Relaxed point defects in AlLiSn2B4O12 (R-3)

Each is one defect in a periodic cell, named by the atoms that it adds and removes. Nearby atoms may have rearranged, and its site needn't be the most stable one. Unless it was free, the lattice is the bulk crystal's, which may come from another functional.

One O vacancy (Al7B28Li7O83Sn14), relaxed in r2SCAN:
139
Lattice="-2.3309 -6.7288 9.8232 -6.9927 -1.3458 -9.8232 0 0 -29.4696" pbc="T T T"
B -7.015 -4.06 -33.062
O -5.324 -1.222 -32.997
O -6.063 -2.774 -30.563
B -4.686 -2.713 -30.568
O -4.053 -1.471 -30.565
Al -7.016 -4.068 -29.42
O -7.953 -5.263 -28.429
O -2.97 -2.574 -28.361
B -2.339 -1.344 -28.353
O -0.956 -1.282 -28.387
O -5.404 -4.219 -28.341
O -5.611 -1.265 -28.342
Sn -4.683 -2.713 -26.973
Sn -6.692 -7.09 -26.384
O -3.677 -4.051 -25.891
O -6.351 -2.833 -25.911
O -1.655 -2.815 -25.91
O -3.977 -1.181 -25.913
O -8.681 -6.854 -25.756
B -6.995 -4.054 -25.832
O -6.268 -5.19 -25.734
Li -2.336 -1.346 -24.586
Li -4.675 -5.253 -24.547
B -7.015 -6.742 -23.191
O -5.637 -6.738 -23.234
O -3.07 -5.574 -23.24
O -5.338 -3.895 -23.183
B -4.673 -2.701 -23.229
O -3.306 -2.688 -23.218
O -5.376 -1.528 -23.219
O -0.707 -1.532 -23.225
O -7.714 -5.58 -23.146
Sn -7.016 -4.026 -22.124
Sn -2.332 -4.048 -22.137
Sn -0.018 -0.023 -22.115
O -3.917 -6.573 -20.823
O -6.054 -5.467 -20.755
B -4.675 -5.398 -20.787
O -4.029 -4.177 -20.767
O -1.589 -2.503 -20.795
O -3.722 -1.42 -20.763
B -2.336 -1.35 -20.773
B -6.982 -1.347 -20.776
O -8.583 -6.546 -20.731
O -6.235 -2.514 -20.749
Al -7.012 -6.726 -19.614
Al -4.641 -2.698 -19.632
O -5.287 -1.211 -18.555
O -5.41 -6.903 -18.546
O -2.956 -5.264 -18.541
O -7.628 -5.242 -18.492
B -6.974 -4.021 -18.503
O -5.597 -3.968 -18.544
B -2.289 -4.02 -18.535
O -3.105 -2.867 -18.515
O -0.64 -1.201 -18.523
Sn -4.605 -5.374 -17.168
Sn -2.31 -1.353 -17.14
O -3.696 -6.775 -16.099
O -8.355 -6.701 -16.084
B -6.986 -6.727 -16.084
O -6.296 -5.543 -16.11
O -6.049 -2.685 -16.14
B -4.677 -2.671 -16.07
O -4.004 -1.479 -16.085
B -2.326 -6.694 -16.006
O -3.989 -3.851 -16.047
O -1.373 -2.714 -16.044
Li -2.335 -4.04 -14.775
Li -0.007 -0.005 -14.765
Li -6.824 -4.345 -14.683
O -5.711 -1.432 -13.474
O -5.337 -6.59 -13.406
O -7.959 -5.363 -13.358
B -4.66 -5.401 -13.396
O -3.3 -5.37 -13.354
O -5.369 -4.227 -13.378
O -3.007 -2.552 -13.401
B -2.345 -1.356 -13.431
O -0.978 -1.331 -13.404
Sn -6.99 -6.757 -12.308
Sn -4.659 -2.69 -12.318
O -6.414 -2.813 -11.075
B -6.999 -4.057 -10.992
O -3.912 -1.17 -10.964
O -8.686 -6.841 -10.942
O -4.04 -6.841 -10.932
O -6.252 -5.215 -10.942
O -3.722 -4.094 -10.917
B -2.337 -4.034 -10.918
O -1.703 -2.799 -10.906
Al -4.649 -5.387 -9.793
Al -2.345 -1.32 -9.784
O -5.457 -1.607 -8.848
B -6.978 -6.708 -8.712
O -5.6 -6.658 -8.707
B -2.337 -6.697 -8.676
O -7.733 -5.547 -8.72
O -3.074 -5.53 -8.685
O -5.29 -3.962 -8.71
B -4.693 -2.699 -8.738
O -0.746 -1.523 -8.659
O -3.285 -2.606 -8.643
Sn -6.977 -3.992 -7.335
Sn -2.31 -3.925 -7.27
O -8.59 -6.528 -6.264
O -3.954 -6.521 -6.258
O -6.01 -5.357 -6.251
B -4.643 -5.345 -6.23
O -3.978 -4.133 -6.211
O -6.259 -2.489 -6.232
O -1.613 -2.551 -5.908
B -1.413 -1.312 -5.456
Li -6.959 -6.7 -4.979
Li -4.758 -2.842 -4.751
O -0.864 -1.167 -4.07
O -5.385 -6.915 -3.592
O -7.681 -5.256 -3.6
O -3.005 -5.239 -3.567
B -2.335 -4.053 -3.569
O -5.646 -4.046 -3.544
O -3.052 -2.881 -3.528
Sn -4.674 -5.42 -2.48
Sn -2.397 -1.363 -2.447
O -8.384 -6.815 -1.168
O -3.697 -6.809 -1.139
B -6.999 -6.734 -1.114
O -6.367 -5.504 -1.131
O -3.921 -3.866 -1.104
O -1.399 -2.763 -1.147
Al -9.301 -8.065 0.009
Al -2.332 -4.032 0.007
O -5.208 -6.613 1.042
B -4.658 -5.393 1.098
O -3.25 -5.276 1.117
Sn -2.309 -6.658 2.422
B -2.309 -4.013 3.587
O -3.872 -6.881 3.693
B -2.375 -6.705 6.036
